Relaxed structures: Cr(110) on ZrO2(101) (tetragonal zirconia structure)

The metal film is strained to fit the substrate, and the learned potential PET-MAD placed it. DFT then relaxed the substrate's upper half and the film's two nearest planes, with the rest of the film rigid.

The substrate's slab alone (48 O and 24 Zr atoms), relaxed in r2SCAN+rVV10:
72
Lattice="-6.3211 7.187 0 -6.3211 -7.187 0 0 0 26.4476" pbc="T T F"
O -7.342 -5.202 5.5
O -7.342 -1.609 5.5
O -7.342 1.985 5.5
O -7.342 5.578 5.5
O -4.515 -3.549 5.751
O -10.836 0.044 5.751
O -4.515 0.044 5.751
O -4.515 3.638 5.751
Zr -5.489 -5.314 6.36
Zr -5.489 -1.721 6.36
Zr -5.489 1.873 6.36
Zr -5.489 5.466 6.36
Zr -8.568 -3.667 6.455
Zr -8.568 -0.074 6.455
Zr -2.247 -0.074 6.455
Zr -8.568 3.519 6.455
O -9.403 -1.803 7.049
O -3.082 -1.803 7.049
O -9.403 1.79 7.049
O -3.082 1.79 7.049
O -6.687 -3.484 7.276
O -6.687 0.109 7.276
O -0.366 0.109 7.276
O -6.687 3.703 7.276
O -5.257 -5.293 8.438
O -5.257 -1.7 8.438
O -5.257 1.894 8.438
O -5.257 5.487 8.438
O -8.82 -3.594 8.737
O -8.82 0 8.737
O -2.499 0 8.737
O -8.82 3.594 8.737
Zr -6.514 -3.594 9.327
Zr -9.674 -1.797 9.327
Zr -3.353 -1.797 9.327
Zr -6.514 0 9.327
Zr -0.193 0 9.327
Zr -9.674 1.797 9.327
Zr -3.353 1.797 9.327
Zr -6.514 3.594 9.327
O -7.405 -5.387 9.935
O -7.405 -1.793 9.935
O -7.405 1.8 9.935
O -7.405 5.394 9.935
O -4.619 -3.496 10.213
O -10.94 0.098 10.213
O -4.619 0.097 10.213
O -4.619 3.691 10.213
O -9.519 -1.69 11.379
O -3.198 -1.69 11.379
O -9.519 1.903 11.379
O -3.198 1.903 11.379
O -6.782 -3.595 11.605
O -6.782 -0.001 11.605
O -0.461 -0.001 11.605
O -6.782 3.592 11.605
Zr -7.636 -5.45 12.194
Zr -7.636 -1.856 12.194
Zr -7.636 1.737 12.194
Zr -7.636 5.331 12.194
Zr -4.395 -3.528 12.296
Zr -10.716 0.065 12.296
Zr -4.395 0.065 12.296
Zr -4.395 3.659 12.296
O -5.363 -5.35 12.909
O -5.363 -1.756 12.909
O -5.363 1.837 12.909
O -5.363 5.431 12.909
O -8.853 -3.426 13.144
O -8.853 0.167 13.144
O -2.532 0.167 13.144
O -8.853 3.761 13.144

The strained film alone (64 Cr atoms), relaxed in r2SCAN+rVV10:
64
Lattice="-6.3211 7.187 0 -6.3211 -7.187 0 0 0 26.4476" pbc="T T F"
Cr -6.186 -6.407 15.258
Cr -4.606 -4.61 15.258
Cr -6.977 -3.712 15.258
Cr -9.347 -2.813 15.258
Cr -3.026 -2.813 15.258
Cr -5.396 -1.915 15.258
Cr -7.767 -1.017 15.258
Cr -1.446 -1.017 15.258
Cr -10.137 -0.118 15.258
Cr -3.816 -0.118 15.258
Cr -6.186 0.78 15.258
Cr -8.557 1.679 15.258
Cr -2.236 1.678 15.258
Cr -4.606 2.577 15.258
Cr -6.977 3.475 15.258
Cr -5.396 5.272 15.258
Cr -6.582 -5.059 17.372
Cr -8.952 -4.161 17.372
Cr -5.001 -3.263 17.372
Cr -7.372 -2.364 17.372
Cr -9.742 -1.466 17.372
Cr -3.421 -1.466 17.372
Cr -12.113 -0.567 17.372
Cr -5.791 -0.567 17.372
Cr -8.162 0.331 17.372
Cr -1.841 0.331 17.372
Cr -10.532 1.229 17.372
Cr -4.211 1.229 17.372
Cr -6.582 2.128 17.372
Cr -8.952 3.026 17.372
Cr -5.001 3.924 17.372
Cr -7.372 4.823 17.372
Cr -6.186 -6.407 19.486
Cr -4.606 -4.61 19.486
Cr -6.977 -3.712 19.486
Cr -9.347 -2.813 19.486
Cr -3.026 -2.813 19.486
Cr -5.396 -1.915 19.486
Cr -7.767 -1.017 19.486
Cr -1.446 -1.017 19.486
Cr -10.137 -0.118 19.486
Cr -3.816 -0.118 19.486
Cr -6.186 0.78 19.486
Cr -8.557 1.679 19.486
Cr -2.236 1.678 19.486
Cr -4.606 2.577 19.486
Cr -6.977 3.475 19.486
Cr -5.396 5.272 19.486
Cr -6.582 -5.059 21.569
Cr -8.952 -4.161 21.568
Cr -5.001 -3.263 21.568
Cr -7.372 -2.364 21.569
Cr -9.742 -1.466 21.568
Cr -3.421 -1.466 21.569
Cr -12.113 -0.567 21.569
Cr -5.791 -0.567 21.568
Cr -8.162 0.331 21.569
Cr -1.841 0.331 21.568
Cr -10.532 1.229 21.568
Cr -4.211 1.229 21.569
Cr -6.582 2.128 21.568
Cr -8.952 3.026 21.569
Cr -5.001 3.924 21.569
Cr -7.372 4.823 21.568
